Relaxed surfaces of Mo3O8 (P21/m)

Miller indices refer to the conventional cell with roughly a = 3.9 Å, b = 19.6 Å, c = 4.1 Å, beta = 90.2°. A slab's termination, or an adsorbate's site, needn't be the most stable one. Unless it was free, the lattice is the bulk crystal's, which may come from another functional.

A (001) slab with O added as an adsorbate (24 Mo and 65 O atoms, net moment 2 μB), relaxed in r2SCAN+U with the first 32 atoms held:
89
Lattice="7.7371 0 0 0 19.6433 0 0 0 22.8455" pbc="T T F"
O 2.882 1.211 5.941
O 6.751 1.21 5.941
O 2.883 8.612 5.94
O 6.75 8.612 5.941
O 1.026 14.733 6.018
O 4.888 14.733 6.018
Mo 2.883 1.222 7.595
Mo 6.751 1.222 7.595
Mo 2.883 8.601 7.595
Mo 6.751 8.6 7.595
O 0.951 0.781 8.027
O 4.82 0.781 8.026
O 2.884 3.151 7.977
O 6.753 3.151 7.975
O 2.883 6.672 7.976
O 6.753 6.672 7.976
O 0.951 9.042 8.026
O 4.819 9.042 8.027
O 0.958 12.792 7.956
O 4.827 12.792 7.956
O 2.89 14.733 7.979
O 6.759 14.733 7.973
O 0.958 16.675 7.955
O 4.827 16.674 7.956
O 2.887 10.65 8.086
O 6.756 10.649 8.086
O 2.887 18.817 8.087
O 6.756 18.817 8.087
O 0.985 4.911 8.355
O 4.853 4.912 8.35
Mo 3.1 4.911 8.59
Mo 6.968 4.911 8.589
Mo 1.112 14.718 7.677
Mo 4.982 14.725 7.674
Mo 0.949 11.034 8.614
Mo 4.821 11.033 8.598
Mo 0.951 18.423 8.597
Mo 4.818 18.427 8.594
O 6.77 1.225 10.016
O 2.935 8.593 10
O 4.809 14.827 10.025
O 2.899 1.241 10.058
O 0.835 14.737 10.052
O 6.818 4.806 10.286
O 2.96 4.89 10.297
O 4.802 11.147 10.281
O 1.016 11.175 10.294
O 0.964 18.371 10.294
O 4.828 18.387 10.29
O 6.865 8.883 10.426
Mo 6.79 1.116 11.703
Mo 2.904 1.223 11.749
Mo 2.945 8.689 11.689
Mo 4.606 14.838 11.715
Mo 0.692 14.717 11.755
O 2.867 14.893 11.885
O 6.668 14.58 12.019
Mo 6.743 8.398 12.136
O 0.969 0.78 12.236
O 4.854 0.812 12.246
O 6.737 6.633 12.239
O 1.079 9.072 12.18
O 4.837 9.093 12.213
O 2.919 6.842 12.289
O 2.97 10.646 12.268
O 6.728 11.208 12.293
O 2.913 18.849 12.333
O 6.778 18.823 12.32
O 2.881 2.955 12.393
O 4.863 4.792 12.384
O 0.943 4.87 12.375
O 4.608 13.004 12.39
O 1.118 13.054 12.387
O 0.861 16.462 12.407
O 4.915 16.524 12.378
O 6.812 2.825 12.461
Mo 2.729 4.976 12.624
Mo 6.616 4.688 12.698
Mo 1.01 11.071 12.705
Mo 4.945 11.212 12.658
Mo 0.986 18.394 12.753
Mo 4.837 18.451 12.775
O 6.921 9.042 13.725
O 2.854 4.978 14.282
O 1.09 11.113 14.349
O 4.87 11.119 14.312
O 6.704 4.788 14.355
O 1.001 18.427 14.406
O 4.833 18.463 14.429

A (001) slab with O2H added as an adsorbate (1 H, 24 Mo and 66 O atoms, net moment 1 μB), relaxed in r2SCAN+U with the first 32 atoms held:
91
Lattice="7.7371 0 0 0 19.6433 0 0 0 22.8455" pbc="T T F"
O 2.882 1.211 5.941
O 6.751 1.21 5.941
O 2.883 8.612 5.94
O 6.75 8.612 5.941
O 1.026 14.733 6.018
O 4.888 14.733 6.018
Mo 2.883 1.222 7.595
Mo 6.751 1.222 7.595
Mo 2.883 8.601 7.595
Mo 6.751 8.6 7.595
O 0.951 0.781 8.027
O 4.82 0.781 8.026
O 2.884 3.151 7.977
O 6.753 3.151 7.975
O 2.883 6.672 7.976
O 6.753 6.672 7.976
O 0.951 9.042 8.026
O 4.819 9.042 8.027
O 0.958 12.792 7.956
O 4.827 12.792 7.956
O 2.89 14.733 7.979
O 6.759 14.733 7.973
O 0.958 16.675 7.955
O 4.827 16.674 7.956
O 2.887 10.65 8.086
O 6.756 10.649 8.086
O 2.887 18.817 8.087
O 6.756 18.817 8.087
O 0.985 4.911 8.355
O 4.853 4.912 8.35
Mo 3.1 4.911 8.59
Mo 6.968 4.911 8.589
Mo 1.118 14.722 7.679
Mo 4.985 14.724 7.678
Mo 0.948 11.039 8.607
Mo 4.823 11.038 8.606
Mo 0.948 18.423 8.597
Mo 4.818 18.424 8.597
O 2.96 8.589 10.022
O 0.927 14.763 10.023
O 4.768 14.769 10.027
O 2.89 1.26 10.064
O 6.755 1.253 10.059
O 6.816 4.789 10.285
O 2.941 4.892 10.299
O 4.857 11.135 10.289
O 0.955 11.166 10.287
O 0.952 18.392 10.292
O 4.824 18.398 10.291
O 6.87 8.736 10.38
Mo 2.885 1.156 11.749
Mo 6.763 1.196 11.748
Mo 2.922 8.644 11.727
Mo 0.751 14.779 11.725
Mo 4.619 14.781 11.731
O 6.736 14.844 11.915
O 2.869 14.753 11.956
O 6.609 6.659 12.09
Mo 6.72 8.603 12.089
O 1.162 9.131 12.118
O 4.73 9.112 12.242
O 2.94 10.744 12.233
O 0.957 0.805 12.252
O 4.82 0.821 12.259
O 4.731 4.796 12.326
O 0.983 4.92 12.315
O 2.919 6.972 12.266
O 2.895 18.849 12.326
O 6.761 18.856 12.341
O 6.764 2.938 12.423
O 6.782 10.693 12.419
O 0.926 13.056 12.38
O 4.897 13.071 12.39
O 1.004 16.516 12.397
O 4.815 16.525 12.398
O 2.826 2.893 12.502
Mo 2.729 4.771 12.63
Mo 6.539 4.896 12.575
Mo 1.01 11.127 12.736
Mo 4.843 11.148 12.769
Mo 0.956 18.418 12.78
Mo 4.834 18.429 12.783
O 7.563 8.423 13.886
O 6.662 5.078 14.243
O 2.816 5.005 14.276
O 6.234 8.123 14.335
O 1.126 11.119 14.383
O 4.755 11.134 14.419
O 0.959 18.457 14.434
O 4.829 18.466 14.438
H 6.28 7.156 14.476

A (001) slab with O2H added as an adsorbate (1 H, 24 Mo and 66 O atoms, net moment 1 μB), relaxed in r2SCAN+U with the first 32 atoms held:
91
Lattice="7.7371 0 0 0 19.6433 0 0 0 22.8455" pbc="T T F"
O 2.882 1.211 5.941
O 6.751 1.21 5.941
O 2.883 8.612 5.94
O 6.75 8.612 5.941
O 1.026 14.733 6.018
O 4.888 14.733 6.018
Mo 2.883 1.222 7.595
Mo 6.751 1.222 7.595
Mo 2.883 8.601 7.595
Mo 6.751 8.6 7.595
O 0.951 0.781 8.027
O 4.82 0.781 8.026
O 2.884 3.151 7.977
O 6.753 3.151 7.975
O 2.883 6.672 7.976
O 6.753 6.672 7.976
O 0.951 9.042 8.026
O 4.819 9.042 8.027
O 0.958 12.792 7.956
O 4.827 12.792 7.956
O 2.89 14.733 7.979
O 6.759 14.733 7.973
O 0.958 16.675 7.955
O 4.827 16.674 7.956
O 2.887 10.65 8.086
O 6.756 10.649 8.086
O 2.887 18.817 8.087
O 6.756 18.817 8.087
O 0.985 4.911 8.355
O 4.853 4.912 8.35
Mo 3.1 4.911 8.59
Mo 6.968 4.911 8.589
Mo 1.118 14.742 7.679
Mo 4.985 14.74 7.678
Mo 0.951 11.042 8.597
Mo 4.821 11.041 8.597
Mo 0.952 18.426 8.604
Mo 4.817 18.427 8.605
O 6.761 1.227 10.016
O 0.926 14.706 10.025
O 4.796 14.707 10.03
O 2.914 8.567 10.051
O 6.783 8.567 10.069
O 6.833 4.922 10.296
O 2.961 5.021 10.294
O 0.966 11.069 10.29
O 4.841 11.069 10.29
O 0.957 18.313 10.285
O 4.83 18.351 10.29
O 2.814 1.101 10.407
Mo 6.81 1.122 11.702
Mo 2.933 8.682 11.736
Mo 0.772 14.704 11.731
Mo 4.642 14.691 11.735
Mo 6.805 8.588 11.759
O 2.891 14.641 11.946
O 6.756 14.708 11.946
Mo 2.999 1.337 12.11
O 3.019 3.1 12.101
O 0.935 0.731 12.167
O 6.774 18.801 12.233
O 4.873 0.775 12.259
O 6.786 2.961 12.297
O 1.045 4.932 12.337
O 4.851 4.953 12.322
O 1.005 9.002 12.254
O 4.861 9 12.253
O 2.933 10.628 12.307
O 6.801 10.586 12.349
O 6.816 6.83 12.377
O 0.967 12.948 12.395
O 4.896 12.945 12.391
O 1.025 16.421 12.36
O 4.833 16.42 12.383
O 2.931 18.753 12.387
O 2.936 6.942 12.507
Mo 6.632 4.843 12.605
Mo 2.796 5.076 12.615
Mo 0.998 18.37 12.728
Mo 0.987 11.045 12.775
Mo 4.881 11.039 12.775
Mo 4.842 18.35 12.753
O 2.283 1.322 13.97
O 2.92 4.779 14.264
O 6.745 4.84 14.266
O 3.552 1.807 14.429
O 1.017 11.004 14.429
O 4.854 11.002 14.429
O 0.864 18.348 14.375
O 4.949 18.363 14.402
H 3.353 2.747 14.612

A (001) slab with O2H added as an adsorbate (1 H, 24 Mo and 66 O atoms, net moment 1 μB), relaxed in r2SCAN+U with the first 32 atoms held:
91
Lattice="7.7371 0 0 0 19.6433 0 0 0 22.8455" pbc="T T F"
O 2.882 1.211 5.941
O 6.751 1.21 5.941
O 2.883 8.612 5.94
O 6.75 8.612 5.941
O 1.026 14.733 6.018
O 4.888 14.733 6.018
Mo 2.883 1.222 7.595
Mo 6.751 1.222 7.595
Mo 2.883 8.601 7.595
Mo 6.751 8.6 7.595
O 0.951 0.781 8.027
O 4.82 0.781 8.026
O 2.884 3.151 7.977
O 6.753 3.151 7.975
O 2.883 6.672 7.976
O 6.753 6.672 7.976
O 0.951 9.042 8.026
O 4.819 9.042 8.027
O 0.958 12.792 7.956
O 4.827 12.792 7.956
O 2.89 14.733 7.979
O 6.759 14.733 7.973
O 0.958 16.675 7.955
O 4.827 16.674 7.956
O 2.887 10.65 8.086
O 6.756 10.649 8.086
O 2.887 18.817 8.087
O 6.756 18.817 8.087
O 0.985 4.911 8.355
O 4.853 4.912 8.35
Mo 3.1 4.911 8.59
Mo 6.968 4.911 8.589
Mo 1.117 14.726 7.678
Mo 4.984 14.728 7.678
Mo 0.952 11.039 8.601
Mo 4.82 11.038 8.603
Mo 0.953 18.425 8.597
Mo 4.819 18.426 8.597
O 0.923 14.778 10.029
O 4.803 14.784 10.029
O 2.917 1.25 10.058
O 6.779 1.261 10.052
O 6.748 8.596 10.065
O 2.964 4.804 10.285
O 6.828 4.892 10.3
O 2.837 8.645 10.275
O 0.957 11.147 10.285
O 4.851 11.12 10.289
O 0.973 18.395 10.291
O 4.834 18.398 10.291
Mo 2.934 1.22 11.749
Mo 6.802 1.158 11.738
Mo 0.773 14.791 11.733
Mo 4.642 14.797 11.732
Mo 6.814 8.64 11.767
O 2.89 14.785 11.94
Mo 3.002 8.681 11.996
O 6.759 14.828 11.953
O 3.001 6.688 12.112
O 0.992 0.82 12.248
O 0.858 9.111 12.153
O 4.873 0.829 12.258
O 0.954 4.915 12.315
O 4.943 4.864 12.334
O 6.788 6.971 12.285
O 4.981 9.101 12.278
O 2.947 10.745 12.295
O 6.79 10.722 12.295
O 6.8 18.85 12.316
O 2.923 2.961 12.4
O 0.984 13.063 12.377
O 4.884 13.075 12.385
O 1.024 16.529 12.397
O 4.845 16.535 12.4
O 2.934 18.879 12.358
O 6.835 2.896 12.491
Mo 6.693 4.766 12.64
Mo 2.769 4.95 12.578
Mo 0.992 11.134 12.727
Mo 4.884 11.159 12.762
Mo 1.008 18.437 12.781
Mo 4.862 18.442 12.787
O 2.659 8.518 13.895
O 6.781 4.985 14.288
O 2.877 5.051 14.253
O 0.983 11.101 14.377
O 4.884 11.144 14.414
O 0.981 18.473 14.434
O 4.889 18.476 14.441
O 1.691 7.817 14.626
H 2.111 6.946 14.735

A (001) slab with O2H added as an adsorbate (1 H, 24 Mo and 66 O atoms, net moment 1 μB), relaxed in r2SCAN+U with the first 32 atoms held:
91
Lattice="7.7371 0 0 0 19.6433 0 0 0 22.8455" pbc="T T F"
O 2.882 1.211 5.941
O 6.751 1.21 5.941
O 2.883 8.612 5.94
O 6.75 8.612 5.941
O 1.026 14.733 6.018
O 4.888 14.733 6.018
Mo 2.883 1.222 7.595
Mo 6.751 1.222 7.595
Mo 2.883 8.601 7.595
Mo 6.751 8.6 7.595
O 0.951 0.781 8.027
O 4.82 0.781 8.026
O 2.884 3.151 7.977
O 6.753 3.151 7.975
O 2.883 6.672 7.976
O 6.753 6.672 7.976
O 0.951 9.042 8.026
O 4.819 9.042 8.027
O 0.958 12.792 7.956
O 4.827 12.792 7.956
O 2.89 14.733 7.979
O 6.759 14.733 7.973
O 0.958 16.675 7.955
O 4.827 16.674 7.956
O 2.887 10.65 8.086
O 6.756 10.649 8.086
O 2.887 18.817 8.087
O 6.756 18.817 8.087
O 0.985 4.911 8.355
O 4.853 4.912 8.35
Mo 3.1 4.911 8.59
Mo 6.968 4.911 8.589
Mo 1.117 14.743 7.678
Mo 4.985 14.742 7.678
Mo 0.953 11.043 8.597
Mo 4.819 11.042 8.597
Mo 0.954 18.427 8.605
Mo 4.816 18.428 8.607
O 6.737 1.231 10.027
O 0.91 14.696 10.024
O 4.808 14.694 10.027
O 2.918 8.575 10.058
O 6.779 8.561 10.064
O 6.838 4.933 10.302
O 2.956 5.031 10.285
O 0.971 11.072 10.29
O 4.836 11.07 10.291
O 0.979 18.308 10.287
O 4.812 18.329 10.29
O 2.837 1.096 10.387
Mo 6.789 1.179 11.731
Mo 2.934 8.627 11.747
Mo 6.803 8.668 11.749
Mo 0.767 14.688 11.728
Mo 4.634 14.675 11.729
O 2.882 14.636 11.918
O 6.754 14.689 11.955
O 0.808 0.7 12.135
Mo 3.004 1.218 12.094
O 3.038 3.176 12.108
O 4.98 0.704 12.246
O 0.997 9.015 12.25
O 6.769 18.72 12.232
O 6.766 2.85 12.268
O 0.962 4.916 12.349
O 4.945 4.997 12.305
O 4.87 9.002 12.261
O 2.935 10.607 12.348
O 6.8 10.618 12.326
O 2.917 6.883 12.413
O 0.983 12.945 12.398
O 4.875 12.939 12.404
O 1.024 16.406 12.372
O 4.824 16.392 12.395
O 2.929 18.771 12.412
O 6.849 6.931 12.509
Mo 2.776 4.917 12.586
Mo 6.688 5.058 12.635
Mo 0.964 18.339 12.732
Mo 1.006 11.042 12.783
Mo 4.863 11.036 12.79
Mo 4.872 18.314 12.769
O 2.18 1.38 13.906
O 3.506 1.724 14.332
O 2.94 4.766 14.253
O 6.741 4.818 14.281
O 0.995 11.001 14.437
O 4.877 10.997 14.444
O 0.86 18.342 14.38
O 4.954 18.329 14.419
H 3.44 2.691 14.465

A (001) slab (24 Mo and 64 O atoms), relaxed in r2SCAN+U with the first 32 atoms held:
88
Lattice="7.7371 0 0 0 19.6433 0 0 0 22.8455" pbc="T T F"
O 2.882 1.211 5.941
O 6.751 1.21 5.941
O 2.883 8.612 5.94
O 6.75 8.612 5.941
O 1.026 14.733 6.018
O 4.888 14.733 6.018
Mo 2.883 1.222 7.595
Mo 6.751 1.222 7.595
Mo 2.883 8.601 7.595
Mo 6.751 8.6 7.595
O 0.951 0.781 8.027
O 4.82 0.781 8.026
O 2.884 3.151 7.977
O 6.753 3.151 7.975
O 2.883 6.672 7.976
O 6.753 6.672 7.976
O 0.951 9.042 8.026
O 4.819 9.042 8.027
O 0.958 12.792 7.956
O 4.827 12.792 7.956
O 2.89 14.733 7.979
O 6.759 14.733 7.973
O 0.958 16.675 7.955
O 4.827 16.674 7.956
O 2.887 10.65 8.086
O 6.756 10.649 8.086
O 2.887 18.817 8.087
O 6.756 18.817 8.087
O 0.985 4.911 8.355
O 4.853 4.912 8.35
Mo 3.1 4.911 8.59
Mo 6.968 4.911 8.589
Mo 1.115 14.734 7.678
Mo 4.982 14.734 7.678
Mo 0.951 11.037 8.597
Mo 4.82 11.036 8.597
Mo 0.951 18.43 8.598
Mo 4.82 18.43 8.597
O 6.775 1.249 10.053
O 2.907 1.252 10.056
O 2.906 8.571 10.058
O 6.776 8.568 10.059
O 0.919 14.735 10.055
O 4.789 14.733 10.053
O 2.959 4.911 10.293
O 6.822 4.912 10.292
O 0.966 11.074 10.288
O 4.835 11.072 10.288
O 0.968 18.391 10.289
O 4.834 18.394 10.289
Mo 2.922 1.214 11.747
Mo 6.791 1.213 11.745
Mo 2.922 8.608 11.75
Mo 6.79 8.607 11.751
Mo 0.777 14.733 11.758
Mo 4.646 14.733 11.756
O 2.89 14.733 11.992
O 6.759 14.732 11.994
O 0.986 0.827 12.256
O 4.855 0.828 12.257
O 0.986 8.995 12.26
O 4.855 8.995 12.26
O 2.921 10.602 12.32
O 6.79 10.602 12.32
O 2.921 18.862 12.317
O 6.791 18.861 12.317
O 2.914 2.969 12.391
O 6.785 2.971 12.384
O 0.983 4.911 12.367
O 4.851 4.91 12.371
O 2.915 6.852 12.391
O 6.784 6.852 12.395
O 0.986 12.97 12.37
O 4.854 12.971 12.368
O 0.985 16.492 12.375
O 4.855 16.493 12.37
Mo 2.759 4.911 12.668
Mo 6.627 4.909 12.668
Mo 4.859 18.422 12.75
Mo 0.989 11.043 12.752
Mo 4.858 11.044 12.752
Mo 0.99 18.422 12.751
O 2.847 4.913 14.328
O 6.72 4.905 14.328
O 0.989 11.032 14.407
O 4.858 11.034 14.406
O 0.992 18.438 14.406
O 4.858 18.434 14.404
